Relaxed surfaces of ZnIn2SnP4 (I-42m)

Miller indices refer to the conventional cell with roughly a = 5.8 Å, c = 11.6 Å. A slab's termination, or an adsorbate's site, needn't be the most stable one. Unless it was free, the lattice is the bulk crystal's, which may come from another functional.

A (102) slab (16 In, 32 P, 8 Sn and 8 Zn atoms), relaxed in r2SCAN+rVV10 with the first 30 atoms held:
64
Lattice="5.7544 0 0 0 16.3032 0 0 0 28.7908" pbc="T T F"
In 2.877 2.045 11.339
P 1.498 4.175 11.347
Zn 2.877 6.121 11.339
P 1.498 8.066 11.33
In 2.877 10.196 11.339
Sn 2.877 14.272 11.339
P 1.379 12.243 11.431
P 4.256 6.119 13.284
In 0 0.014 13.376
Sn 0 4.09 13.376
In 0 8.165 13.376
P 4.375 10.296 13.385
Zn 0 12.241 13.376
P 4.375 14.186 13.368
P 4.256 2.06 13.469
P 1.379 12.239 15.322
P 1.498 0.113 15.423
Zn 2.877 2.058 15.414
P 1.498 4.004 15.406
In 2.877 6.134 15.414
Sn 2.877 10.21 15.414
In 2.877 14.286 15.414
P 1.379 8.181 15.507
P 4.256 2.056 17.359
P 4.375 10.124 17.444
Sn 0 0.027 17.452
In 0 4.103 17.452
P 4.375 6.234 17.461
Zn 0 8.179 17.452
In 0 12.255 17.452
P 1.348 4.034 7.025
P 1.34 12.111 6.992
P 1.186 0.004 7.085
P 1.26 8.251 7.077
In 2.486 14.2 7.639
Sn 2.505 1.952 7.717
In 2.522 6.189 7.679
Zn 2.465 10.197 7.685
P 4.258 10.197 9.206
In 0.071 12.213 9.185
Zn 0.035 16.262 9.231
P 4.422 1.924 9.294
In 0.015 4.085 9.252
Sn 0.023 8.196 9.252
P 4.389 14.346 9.3
P 4.307 6.137 9.423
P 1.373 -0.001 11.226
P 4.25 14.301 17.564
P 1.43 8.163 19.367
Sn 2.9 6.104 19.538
In 2.892 10.215 19.539
P 1.545 12.376 19.496
P 1.511 16.256 19.491
In 2.948 2.087 19.606
P 1.381 4.102 19.585
Zn 2.912 14.341 19.56
Zn 5.342 4.102 21.106
In 5.4 8.111 21.112
Sn 5.383 12.348 21.074
In 5.363 0.099 21.152
P 4.138 6.049 21.714
P 4.064 14.295 21.706
P 4.217 2.188 21.799
P 4.225 10.266 21.766
